Relaxed structures: P213 RhSi(110) on Im-3m W(110)

2 cells of RhSi(110) on 9 of W(110), with [1-1-1] along [1-15]; the film is strained by +1.3% and +1.3% in the plane and −0.8% along its normal. The learned potential PET-MAD placed the film on the substrate, for up to three pairs of terminations. DFT then relaxed up to 6 Å on each side of the interface, with the rest of the substrate held and the rest of the film rigid, and the same atoms of each slab alone.

The interface (32 Rh, 32 Si and 54 W atoms), relaxed in r2SCAN+rVV10:
118
Lattice="-2.7356 -7.7376 0 8.2069 0 0 0 0 38.4" pbc="T T F"
W -1.823 -6.445 6.668
W 0.913 -6.445 6.668
W 3.648 -6.445 6.668
W 0.001 -3.866 6.668
W 2.737 -3.866 6.668
W 5.472 -3.866 6.668
W 1.825 -1.287 6.668
W 4.56 -1.287 6.668
W 7.296 -1.287 6.668
W -2.734 -7.736 8.819
W 0.001 -7.736 8.819
W 2.737 -7.736 8.819
W -0.911 -5.157 8.819
W 1.825 -5.157 8.819
W 4.561 -5.157 8.819
W 0.913 -2.578 8.819
W 3.649 -2.578 8.819
W 6.384 -2.578 8.819
W -1.824 -6.448 11.047
W 0.912 -6.448 11.047
W 3.647 -6.448 11.047
W 0 -3.869 11.047
W 2.736 -3.869 11.047
W 5.471 -3.869 11.047
W 1.824 -1.29 11.047
W 4.559 -1.29 11.047
W 7.295 -1.29 11.047
W -2.73 -7.735 13.282
W -0.914 -5.155 13.291
W 1.821 -5.161 13.277
W 4.566 -5.162 13.281
W 0.907 -2.579 13.287
W 3.643 -2.579 13.278
W 6.391 -2.581 13.287
W 2.725 0.001 13.278
W 5.475 -0.001 13.278
W 0.897 -6.445 15.492
W 3.681 -6.443 15.493
W 2.732 -3.851 15.497
W 5.471 -3.881 15.516
W 1.803 -1.295 15.534
W 4.543 -1.295 15.472
W 7.32 -1.287 15.525
W -1.815 -6.455 15.555
W 0.004 -3.869 15.555
W 2.741 -7.718 17.599
W 1.894 -5.193 17.616
W 6.345 -2.58 17.644
W 3.633 -2.579 17.699
W 2.773 -0.054 17.733
W -0.969 -5.159 17.809
W 4.549 -5.152 17.809
W -2.714 -7.691 17.861
W 0.922 -2.541 17.857
Si 6.442 -0.895 19.611
Si 0.803 -4.654 19.657
Si 4.763 -3.269 19.865
Si -0.821 -7.059 19.953
Rh 1.693 -6.993 20.012
Rh -0.978 -3.208 20.082
Rh 2.861 -1.687 20.349
Rh 5.598 -5.554 20.425
Rh 2.864 -4.509 20.828
Rh 0.159 -0.655 20.875
Si 3.683 -6.756 21.437
Si 1.059 -2.878 21.479
Rh 0.043 -5.358 21.709
Rh 5.539 -1.516 21.655
Si 6.366 -3.876 22.224
Si 3.664 0 22.158
Si 3.65 -2.851 22.509
Si -1.823 -6.729 22.564
Rh 4.483 -5.148 23.125
Rh 1.772 -1.273 23.132
Si 1.962 -5.138 23.199
Si 7.424 -1.271 23.21
Rh 2.838 -7.449 23.82
Rh 0.112 -3.573 23.844
Rh 0.115 -6.503 24.209
Rh 5.579 -2.626 24.207
Rh 5.58 -7.265 24.802
Si 6.428 -4.889 24.795
Rh 2.844 -3.396 24.802
Si 3.692 -1.02 24.795
Si 3.68 -5.753 25.404
Si 0.944 -1.884 25.404
Si 0.951 -4.785 25.843
Si 6.422 -0.917 25.843
Rh 1.752 -7.075 26.448
Rh -0.983 -3.207 26.448
Si -0.774 -7.067 26.453
Si 4.697 -3.199 26.453
Rh 5.582 -5.522 27.046
Rh 2.847 -1.653 27.046
Rh 2.848 -4.553 27.405
Rh 0.113 -0.684 27.405
Rh 0.112 -5.311 28.049
Rh 5.583 -1.442 28.049
Si 3.684 -6.841 28.057
Si 0.948 -2.973 28.057
Si 0.98 -7.691 28.663
Si 6.452 -3.822 28.663
Si -1.776 -6.761 29.077
Si 3.696 -2.892 29.077
Rh 4.467 -5.191 29.594
Rh 1.731 -1.322 29.594
Si 1.907 -5.171 29.891
Si 7.378 -1.302 29.891
Rh 2.854 -7.465 30.404
Rh 0.119 -3.596 30.404
Rh 0.117 -6.613 30.583
Rh 5.588 -2.744 30.583
Si -1.712 -4.962 31.151
Si 3.759 -1.093 31.151
Rh 5.589 -7.226 31.258
Rh 2.853 -3.357 31.258
Si 3.722 -5.665 31.783
Si 0.987 -1.797 31.783

The strained slab of P213 RhSi(110) alone (32 Rh and 32 Si atoms), relaxed in r2SCAN+rVV10:
64
Lattice="-2.7356 -7.7376 0 8.2069 0 0 0 0 25.6" pbc="T T F"
Si 0.848 -4.791 6.604
Si 6.319 -0.922 6.604
Si -0.735 -7.167 7.229
Rh 1.724 -7.072 7.151
Si 4.736 -3.298 7.229
Rh -1.012 -3.203 7.151
Rh 5.695 -5.56 7.833
Rh 2.959 -1.691 7.833
Rh 2.835 -4.569 8.012
Rh 0.1 -0.7 8.012
Si 3.732 -6.76 8.562
Si 0.996 -2.892 8.562
Rh 0.147 -5.312 8.809
Rh 5.618 -1.443 8.809
Si 0.966 -7.687 9.324
Si 6.437 -3.819 9.324
Si -1.809 -6.747 9.755
Si 3.663 -2.878 9.755
Si 1.975 -5.132 10.367
Rh 4.463 -5.12 10.369
Rh 1.727 -1.251 10.369
Si 7.446 -1.263 10.367
Rh 2.829 -7.452 11.011
Rh 0.094 -3.584 11.011
Rh 0.105 -6.49 11.361
Rh 5.576 -2.621 11.361
Rh 5.565 -7.255 11.981
Si 6.413 -4.879 11.974
Rh 2.829 -3.386 11.981
Si 3.677 -1.01 11.974
Si 3.665 -5.743 12.583
Si 0.929 -1.874 12.583
Si 0.936 -4.775 13.022
Si 6.407 -0.906 13.022
Si -0.789 -7.057 13.631
Rh 1.737 -7.065 13.626
Rh -0.998 -3.196 13.626
Si 4.682 -3.188 13.631
Rh 5.567 -5.512 14.225
Rh 2.832 -1.643 14.225
Rh 2.833 -4.543 14.584
Rh 0.098 -0.674 14.584
Si 3.669 -6.831 15.235
Rh 0.097 -5.301 15.227
Si 0.933 -2.962 15.235
Rh 5.568 -1.432 15.227
Si 0.965 -7.681 15.841
Si 6.436 -3.812 15.841
Si -1.791 -6.751 16.256
Si 3.681 -2.882 16.256
Rh 4.452 -5.181 16.772
Rh 1.716 -1.312 16.772
Si 1.892 -5.161 17.07
Si 7.363 -1.292 17.07
Rh 2.839 -7.455 17.582
Rh 0.104 -3.586 17.582
Rh 0.102 -6.603 17.761
Rh 5.573 -2.734 17.761
Si -1.728 -4.952 18.33
Si 3.744 -1.083 18.33
Rh 5.574 -7.216 18.437
Rh 2.838 -3.347 18.437
Si 3.707 -5.655 18.962
Si 0.972 -1.786 18.962
